Relaxed structures from a DFT study of Cl2 adsorbed on chlorinated monoclinic HfO2(-111), with 2.3 terminal Cl and 6.9 bridging Cl per nm²

They can include metastable forms and reference structures, such as a clean host or a free molecule. Learned potentials proposed many of the starting structures, and made any amorphous part.

A slab (Cl26Hf36O60), relaxed in r2SCAN+rVV10 with the first 42 atoms held:
122
Lattice="11.8704 0 0 -4.9449 11.0328 0 0 0 28" pbc="T T F"
Cl 4.511 2.11 5
Cl -1.092 5.788 5.001
Cl 5.171 9.465 5
Cl -0.351 2.509 5.469
Cl 5.913 6.187 5.468
Cl 0.31 9.863 5.469
Cl 7.944 3.608 5.684
Cl 2.34 7.286 5.684
Cl -3.265 10.963 5.684
Cl 7.888 0.628 5.99
Cl 2.283 4.305 5.99
Cl -3.322 7.982 5.99
O 10.39 0.469 7.192
Hf 9.594 2.335 7.177
O 4.785 4.146 7.191
Hf 3.989 6.012 7.177
O -0.821 7.824 7.192
Hf -1.616 9.69 7.177
Hf 3.752 2.41 7.281
Hf -1.853 6.087 7.281
Hf 4.412 9.765 7.281
O 4.139 0.48 7.472
O -1.466 4.158 7.473
O 4.799 7.835 7.473
Hf 6.124 0.074 7.667
Hf 0.519 3.752 7.667
Hf 6.784 7.429 7.666
O 1.78 2.051 7.759
O 8.045 5.729 7.76
O 2.44 9.406 7.759
Hf 0.452 0.42 7.875
Hf 6.717 4.098 7.874
Hf 1.112 7.775 7.874
O 5.896 2.092 8.122
O 0.29 5.77 8.122
O 6.556 9.447 8.122
O -0.585 2.196 8.509
O 5.681 5.873 8.509
O 0.076 9.551 8.509
O 8.383 2.891 8.671
O 2.777 6.569 8.671
O -2.828 10.246 8.671
O 3.76 2.921 9.387
O -1.844 6.599 9.39
O 4.419 10.277 9.388
O 6.623 0.19 9.748
O 1.019 3.868 9.747
O 7.285 7.545 9.747
O 0.23 0.289 9.986
O 6.495 3.967 9.985
O 0.888 7.644 9.986
Hf 5.439 2.032 10.283
Hf -0.165 5.708 10.282
Hf 6.097 9.389 10.284
O 4.19 0.408 10.45
O -1.413 4.087 10.449
O 4.853 7.764 10.448
Hf -0.274 2.316 10.626
Hf 5.992 5.993 10.623
Hf 0.387 9.67 10.623
Hf 8.527 3.478 10.667
Hf 2.923 7.157 10.665
Hf -2.683 10.832 10.668
O 9.673 1.693 10.828
O 4.067 5.369 10.829
O -1.539 9.043 10.833
Hf 8.43 0.063 10.982
Hf 2.826 3.738 10.98
Hf -2.785 7.415 10.98
O 1.752 1.819 11.299
O 8.02 5.498 11.296
O 2.414 9.177 11.294
O 7.241 1.911 11.512
O 1.635 5.588 11.511
O -3.974 9.262 11.518
O 4.496 2.841 11.88
O -1.111 6.51 11.889
O 5.157 10.199 11.883
O -0.127 2.91 12.647
O 6.145 6.586 12.643
O 0.533 10.258 12.643
O 3.245 7.268 12.747
O 8.849 3.594 12.752
O -2.366 10.936 12.752
O 7.973 0.002 13.145
O 2.373 3.68 13.141
O -3.23 7.354 13.147
Hf 1.543 1.68 13.415
Hf 7.811 5.354 13.415
Hf 2.209 9.035 13.412
O 0.208 0.059 13.509
O 6.469 3.737 13.498
O 0.868 7.419 13.494
Hf 7.731 2.024 13.571
Hf 2.133 5.703 13.561
Hf -3.479 9.378 13.57
O 9.718 1.622 13.797
O 4.116 5.302 13.805
O -1.496 8.972 13.828
Hf 4.497 3.37 13.989
Hf -1.101 7.04 13.976
Hf 5.16 10.727 13.994
O 3.459 1.629 14.109
Hf -1.359 3.444 14.148
Hf 4.914 7.123 14.138
O 4.126 8.986 14.115
Hf -0.695 10.799 14.138
O -2.154 5.31 14.156
Cl 0.39 5.151 15.238
Cl 5.973 1.464 15.257
Cl 6.65 8.82 15.268
Cl 0.307 2.177 15.612
Cl 6.581 5.843 15.609
Cl 0.981 9.525 15.604
Cl 8.549 3.223 15.784
Cl 2.984 6.938 15.806
Cl -2.625 10.623 15.811
Cl 3.776 3.666 16.281
Cl -1.777 7.376 16.313
Cl 4.455 11.024 16.289
Cl -1.495 5 18.027
Cl -1.319 3.239 18.992

A slab (Cl26Hf36O60), relaxed in r2SCAN+rVV10 with the first 42 atoms held:
122
Lattice="11.8704 0 0 -4.9449 11.0328 0 0 0 28" pbc="T T F"
Cl 4.511 2.11 5
Cl -1.092 5.788 5.001
Cl 5.171 9.465 5
Cl -0.351 2.509 5.469
Cl 5.913 6.187 5.468
Cl 0.31 9.863 5.469
Cl 7.944 3.608 5.684
Cl 2.34 7.286 5.684
Cl -3.265 10.963 5.684
Cl 7.888 0.628 5.99
Cl 2.283 4.305 5.99
Cl -3.322 7.982 5.99
O 10.39 0.469 7.192
Hf 9.594 2.335 7.177
O 4.785 4.146 7.191
Hf 3.989 6.012 7.177
O -0.821 7.824 7.192
Hf -1.616 9.69 7.177
Hf 3.752 2.41 7.281
Hf -1.853 6.087 7.281
Hf 4.412 9.765 7.281
O 4.139 0.48 7.472
O -1.466 4.158 7.473
O 4.799 7.835 7.473
Hf 6.124 0.074 7.667
Hf 0.519 3.752 7.667
Hf 6.784 7.429 7.666
O 1.78 2.051 7.759
O 8.045 5.729 7.76
O 2.44 9.406 7.759
Hf 0.452 0.42 7.875
Hf 6.717 4.098 7.874
Hf 1.112 7.775 7.874
O 5.896 2.092 8.122
O 0.29 5.77 8.122
O 6.556 9.447 8.122
O -0.585 2.196 8.509
O 5.681 5.873 8.509
O 0.076 9.551 8.509
O 8.383 2.891 8.671
O 2.777 6.569 8.671
O -2.828 10.246 8.671
O 3.761 2.922 9.39
O -1.846 6.6 9.388
O 4.42 10.275 9.387
O 6.624 0.19 9.748
O 1.02 3.868 9.747
O 7.283 7.545 9.747
O 0.229 0.29 9.985
O 6.493 3.966 9.985
O 0.89 7.644 9.986
Hf 5.441 2.03 10.282
Hf -0.168 5.712 10.284
Hf 6.099 9.386 10.282
O 4.192 0.41 10.448
O -1.412 4.087 10.449
O 4.85 7.763 10.45
Hf -0.273 2.315 10.623
Hf 5.992 5.992 10.623
Hf 0.386 9.671 10.626
Hf 8.528 3.48 10.665
Hf 2.922 7.154 10.668
Hf -2.683 10.833 10.667
O 9.672 1.692 10.829
O 4.066 5.366 10.833
O -1.538 9.048 10.828
Hf 8.431 0.06 10.98
Hf 2.82 3.737 10.98
Hf -2.781 7.418 10.981
O 1.754 1.821 11.295
O 8.019 5.499 11.294
O 2.413 9.174 11.299
O 7.24 1.91 11.511
O 1.631 5.584 11.518
O -3.97 9.266 11.511
O 4.494 2.832 11.889
O -1.109 6.522 11.883
O 5.156 10.196 11.88
O -0.12 2.909 12.643
O 6.138 6.58 12.643
O 0.533 10.265 12.647
O 8.85 3.59 12.747
O 3.239 7.258 12.752
O -2.362 10.949 12.752
O 7.978 0.003 13.141
O 2.375 3.676 13.147
O -3.238 7.357 13.145
Hf 1.545 1.676 13.415
Hf 7.814 5.358 13.412
Hf 2.203 9.035 13.415
O 0.204 0.06 13.498
O 6.473 3.741 13.494
O 0.868 7.414 13.51
Hf 7.738 2.025 13.562
Hf 2.126 5.7 13.57
Hf -3.48 9.379 13.571
O 9.721 1.625 13.805
O 4.108 5.294 13.828
O -1.492 8.977 13.797
Hf 4.504 3.362 13.977
Hf -1.105 7.049 13.994
Hf 5.157 10.725 13.989
Hf -1.352 3.445 14.138
O -2.139 5.308 14.115
Hf 4.91 7.121 14.138
O 4.119 8.984 14.109
Hf -0.699 10.799 14.148
O 3.451 1.632 14.156
Cl 5.995 1.473 15.238
Cl 0.385 5.142 15.268
Cl 6.633 8.819 15.257
Cl 0.315 2.165 15.609
Cl 6.586 5.848 15.604
Cl 0.967 9.532 15.612
Cl 8.589 3.261 15.806
Cl 2.98 6.945 15.812
Cl -2.663 10.577 15.783
Cl 3.829 3.699 16.314
Cl -1.811 7.346 16.289
Cl 4.436 11.021 16.281
Cl 4.097 1.32 18.026
Cl -0.689 10.589 18.988

A slab (Cl26Hf36O60), relaxed in r2SCAN+rVV10 with the first 42 atoms held:
122
Lattice="11.8704 0 0 -4.9449 11.0328 0 0 0 28" pbc="T T F"
Cl 4.511 2.11 5
Cl -1.092 5.788 5.001
Cl 5.171 9.465 5
Cl -0.351 2.509 5.469
Cl 5.913 6.187 5.468
Cl 0.31 9.863 5.469
Cl 7.944 3.608 5.684
Cl 2.34 7.286 5.684
Cl -3.265 10.963 5.684
Cl 7.888 0.628 5.99
Cl 2.283 4.305 5.99
Cl -3.322 7.982 5.99
O 10.39 0.469 7.192
Hf 9.594 2.335 7.177
O 4.785 4.146 7.191
Hf 3.989 6.012 7.177
O -0.821 7.824 7.192
Hf -1.616 9.69 7.177
Hf 3.752 2.41 7.281
Hf -1.853 6.087 7.281
Hf 4.412 9.765 7.281
O 4.139 0.48 7.472
O -1.466 4.158 7.473
O 4.799 7.835 7.473
Hf 6.124 0.074 7.667
Hf 0.519 3.752 7.667
Hf 6.784 7.429 7.666
O 1.78 2.051 7.759
O 8.045 5.729 7.76
O 2.44 9.406 7.759
Hf 0.452 0.42 7.875
Hf 6.717 4.098 7.874
Hf 1.112 7.775 7.874
O 5.896 2.092 8.122
O 0.29 5.77 8.122
O 6.556 9.447 8.122
O -0.585 2.196 8.509
O 5.681 5.873 8.509
O 0.076 9.551 8.509
O 8.383 2.891 8.671
O 2.777 6.569 8.671
O -2.828 10.246 8.671
O 3.761 2.922 9.39
O -1.846 6.6 9.388
O 4.42 10.275 9.387
O 6.624 0.19 9.748
O 1.02 3.868 9.747
O 7.283 7.545 9.748
O 0.229 0.29 9.985
O 6.494 3.966 9.985
O 0.89 7.644 9.986
Hf 5.441 2.03 10.282
Hf -0.168 5.712 10.284
Hf 6.1 9.386 10.283
O 4.192 0.41 10.449
O -1.412 4.087 10.448
O 4.851 7.763 10.45
Hf -0.273 2.315 10.623
Hf 5.992 5.992 10.623
Hf 0.387 9.671 10.625
Hf 8.529 3.48 10.665
Hf 2.922 7.154 10.668
Hf -2.683 10.833 10.667
O 9.673 1.692 10.829
O 4.066 5.366 10.833
O -1.537 9.048 10.828
Hf 8.431 0.06 10.98
Hf 2.82 3.737 10.98
Hf -2.781 7.419 10.982
O 1.755 1.821 11.295
O 8.02 5.5 11.294
O 2.413 9.174 11.299
O 7.24 1.91 11.511
O 1.632 5.584 11.518
O -3.97 9.266 11.512
O 4.494 2.833 11.888
O -1.109 6.522 11.883
O 5.157 10.196 11.881
O -0.12 2.909 12.643
O 6.138 6.58 12.643
O 0.534 10.264 12.646
O 8.85 3.59 12.747
O 3.239 7.258 12.752
O -2.362 10.949 12.752
O 7.978 0.003 13.141
O 2.376 3.676 13.146
O -3.237 7.357 13.145
Hf 1.546 1.676 13.415
Hf 7.815 5.357 13.412
Hf 2.203 9.035 13.415
O 0.205 0.06 13.499
O 6.474 3.741 13.494
O 0.868 7.414 13.51
Hf 7.738 2.025 13.561
Hf 2.126 5.7 13.57
Hf -3.479 9.379 13.572
O 9.721 1.624 13.805
O 4.109 5.294 13.828
O -1.492 8.978 13.798
Hf 4.504 3.362 13.976
Hf -1.105 7.049 13.994
Hf 5.158 10.725 13.989
Hf -1.351 3.445 14.138
O -2.138 5.308 14.114
Hf 4.91 7.121 14.138
O 4.12 8.984 14.109
Hf -0.698 10.799 14.147
O 3.452 1.632 14.153
Cl 5.995 1.474 15.237
Cl 0.385 5.142 15.268
Cl 6.634 8.819 15.258
Cl 0.316 2.165 15.609
Cl 6.585 5.847 15.604
Cl 0.968 9.532 15.612
Cl 8.589 3.261 15.805
Cl 2.981 6.944 15.812
Cl -2.658 10.579 15.786
Cl 3.826 3.695 16.312
Cl -1.811 7.346 16.289
Cl 4.436 11.021 16.28
Cl 4.135 1.324 18.033
Cl -0.596 10.608 19.013

A slab (Cl26Hf36O60), relaxed in r2SCAN+rVV10 with the first 42 atoms held:
122
Lattice="11.8704 0 0 -4.9449 11.0328 0 0 0 28" pbc="T T F"
Cl 4.511 2.11 5
Cl -1.092 5.788 5.001
Cl 5.171 9.465 5
Cl -0.351 2.509 5.469
Cl 5.913 6.187 5.468
Cl 0.31 9.863 5.469
Cl 7.944 3.608 5.684
Cl 2.34 7.286 5.684
Cl -3.265 10.963 5.684
Cl 7.888 0.628 5.99
Cl 2.283 4.305 5.99
Cl -3.322 7.982 5.99
O 10.39 0.469 7.192
Hf 9.594 2.335 7.177
O 4.785 4.146 7.191
Hf 3.989 6.012 7.177
O -0.821 7.824 7.192
Hf -1.616 9.69 7.177
Hf 3.752 2.41 7.281
Hf -1.853 6.087 7.281
Hf 4.412 9.765 7.281
O 4.139 0.48 7.472
O -1.466 4.158 7.473
O 4.799 7.835 7.473
Hf 6.124 0.074 7.667
Hf 0.519 3.752 7.667
Hf 6.784 7.429 7.666
O 1.78 2.051 7.759
O 8.045 5.729 7.76
O 2.44 9.406 7.759
Hf 0.452 0.42 7.875
Hf 6.717 4.098 7.874
Hf 1.112 7.775 7.874
O 5.896 2.092 8.122
O 0.29 5.77 8.122
O 6.556 9.447 8.122
O -0.585 2.196 8.509
O 5.681 5.873 8.509
O 0.076 9.551 8.509
O 8.383 2.891 8.671
O 2.777 6.569 8.671
O -2.828 10.246 8.671
O 3.761 2.922 9.39
O -1.846 6.6 9.388
O 4.42 10.275 9.387
O 6.624 0.19 9.748
O 1.02 3.868 9.747
O 7.283 7.545 9.747
O 0.229 0.29 9.985
O 6.494 3.966 9.985
O 0.89 7.644 9.986
Hf 5.441 2.03 10.282
Hf -0.168 5.712 10.284
Hf 6.099 9.386 10.282
O 4.192 0.41 10.448
O -1.412 4.087 10.449
O 4.85 7.763 10.45
Hf -0.273 2.315 10.623
Hf 5.992 5.992 10.623
Hf 0.386 9.671 10.626
Hf 8.528 3.48 10.665
Hf 2.922 7.154 10.668
Hf -2.683 10.834 10.667
O 9.672 1.692 10.829
O 4.066 5.366 10.833
O -1.538 9.048 10.828
Hf 8.431 0.06 10.98
Hf 2.82 3.737 10.98
Hf -2.781 7.419 10.981
O 1.754 1.821 11.295
O 8.019 5.5 11.294
O 2.413 9.174 11.299
O 7.24 1.911 11.511
O 1.631 5.584 11.518
O -3.97 9.266 11.512
O 4.494 2.832 11.889
O -1.109 6.522 11.883
O 5.156 10.196 11.88
O -0.12 2.909 12.643
O 6.138 6.58 12.642
O 0.534 10.265 12.647
O 8.85 3.591 12.747
O 3.239 7.259 12.752
O -2.362 10.949 12.752
O 7.978 0.003 13.141
O 2.376 3.676 13.146
O -3.237 7.357 13.145
Hf 1.546 1.676 13.415
Hf 7.815 5.358 13.411
Hf 2.203 9.035 13.415
O 0.204 0.06 13.498
O 6.473 3.741 13.494
O 0.868 7.414 13.51
Hf 7.738 2.025 13.561
Hf 2.126 5.7 13.57
Hf -3.48 9.379 13.571
O 9.721 1.625 13.805
O 4.109 5.295 13.828
O -1.492 8.978 13.797
Hf 4.504 3.362 13.976
Hf -1.105 7.049 13.994
Hf 5.158 10.725 13.989
Hf -1.351 3.445 14.138
O -2.139 5.308 14.115
Hf 4.91 7.121 14.138
O 4.119 8.984 14.109
Hf -0.698 10.799 14.148
O 3.451 1.632 14.156
Cl 5.995 1.474 15.238
Cl 0.385 5.142 15.268
Cl 6.633 8.819 15.257
Cl 0.316 2.165 15.609
Cl 6.586 5.848 15.604
Cl 0.967 9.532 15.612
Cl 8.589 3.261 15.806
Cl 2.98 6.945 15.812
Cl -2.662 10.578 15.783
Cl 3.829 3.699 16.313
Cl -1.811 7.346 16.289
Cl 4.437 11.021 16.281
Cl 4.101 1.326 18.026
Cl -0.685 10.601 19.001
